Relaxed structures: P42/mnm RuO2(101) on P-3m1 Pr2O2Se(0001)

4 cells of RuO2(101) on 7 of Pr2O2Se(0001), with [12-1] along [5-4-10]; the film is strained by +3.3% and −2.1% in the plane and −0.5% along its normal. The learned potential PET-MAD placed the film on the substrate, for up to three pairs of terminations. DFT then relaxed up to 6 Å on each side of the interface, with the rest of the substrate held and the rest of the film rigid, and the same atoms of each slab alone.

The strained slab of P42/mnm RuO2(101) alone (80 O and 40 Ru atoms), relaxed in r2SCAN+rVV10:
120
Lattice="-2.0142 10.4661 0 -8.0568 -6.9774 0 0 0 25.6" pbc="T T F"
O -8.507 -4.35 7.084
O -6.218 -2.923 7.081
O -4.478 -0.861 7.084
O -9.239 0.566 7.081
O -2.189 0.566 7.081
O -7.5 2.627 7.084
O -5.211 4.054 7.081
O -3.471 6.116 7.084
Ru -7.919 -2.745 7.794
Ru -4.544 -2.572 7.791
Ru -3.891 0.744 7.794
Ru -7.566 0.916 7.791
Ru -0.516 0.916 7.791
Ru -6.912 4.232 7.793
Ru -3.537 4.405 7.791
Ru -2.884 7.721 7.794
O -6.651 -5.727 8.494
O -2.623 -2.239 8.494
O -7.315 -0.892 8.496
O -5.644 1.25 8.494
O -3.286 2.597 8.496
O -1.616 4.738 8.494
O -6.308 6.085 8.496
O -2.28 9.574 8.496
O -7.246 -3.151 9.544
O -4.851 -1.846 9.543
O -3.217 0.338 9.544
O -7.872 1.643 9.543
O -0.822 1.643 9.543
O -6.239 3.826 9.544
O -3.844 5.132 9.543
O -2.21 7.315 9.544
Ru -7.085 -4.942 10.265
Ru -3.057 -1.454 10.265
Ru -6.601 -1.434 10.266
Ru -6.079 2.035 10.265
Ru -9.622 2.055 10.266
Ru -2.572 2.055 10.266
Ru -5.594 5.543 10.266
Ru -2.05 5.524 10.265
O -5.304 -4.519 11.029
O -8.325 -1.03 11.029
O -1.276 -1.03 11.029
O -5.926 0.268 11.028
O -4.297 2.458 11.029
O -8.948 3.757 11.028
O -1.897 3.757 11.028
O -4.919 7.245 11.028
O -7.527 -4.16 12.047
O -5.887 -1.981 12.045
O -3.499 -0.671 12.047
O -8.908 1.508 12.045
O -1.858 1.508 12.045
O -6.52 2.817 12.047
O -4.88 4.997 12.045
O -2.492 6.306 12.047
Ru -5.737 -3.756 12.8
Ru -8.758 -0.267 12.8
Ru -5.232 -0.267 12.799
Ru -1.708 -0.267 12.8
Ru -8.254 3.222 12.799
Ru -4.73 3.221 12.8
Ru -1.204 3.222 12.799
Ru -4.225 6.711 12.799
O -7.985 -6.852 13.565
O -3.957 -3.364 13.565
O -8.645 -2.05 13.566
O -6.978 0.125 13.565
O -4.616 1.439 13.566
O -2.95 3.614 13.565
O -7.637 4.928 13.566
O -3.609 8.416 13.566
O -8.567 -4.29 14.568
O -6.17 -2.987 14.567
O -4.539 -0.801 14.568
O -9.192 0.502 14.567
O -2.142 0.502 14.567
O -7.56 2.687 14.568
O -5.163 3.99 14.567
O -3.532 6.176 14.568
Ru -7.902 -2.599 15.335
Ru -4.402 -2.569 15.337
Ru -7.423 0.919 15.337
Ru -3.874 0.89 15.335
Ru -0.374 0.919 15.337
Ru -6.895 4.379 15.335
Ru -3.395 4.408 15.337
Ru -2.866 7.867 15.335
O -6.633 -5.66 16.063
O -2.604 -2.171 16.063
O -7.249 -0.879 16.062
O -5.626 1.318 16.063
O -3.221 2.61 16.062
O -1.597 4.806 16.063
O -6.242 6.099 16.062
O -2.214 9.587 16.062
O -7.208 -3.16 17.11
O -4.858 -1.806 17.113
O -3.18 0.329 17.11
O -7.879 1.682 17.113
O -0.829 1.682 17.113
O -6.201 3.817 17.11
O -3.85 5.171 17.113
O -2.173 7.306 17.11
Ru -6.976 -4.973 17.821
Ru -2.947 -1.485 17.821
Ru -6.619 -1.317 17.821
Ru -5.968 2.004 17.821
Ru -9.64 2.172 17.821
Ru -2.591 2.172 17.821
Ru -1.94 5.493 17.821
Ru -5.612 5.66 17.821
O -8.325 -1.128 18.533
O -6.031 0.292 18.529
O -4.296 2.36 18.533
O -9.052 3.781 18.529
O -2.002 3.781 18.529
O -7.317 5.849 18.533
O -5.024 7.27 18.529
O -3.289 9.338 18.533
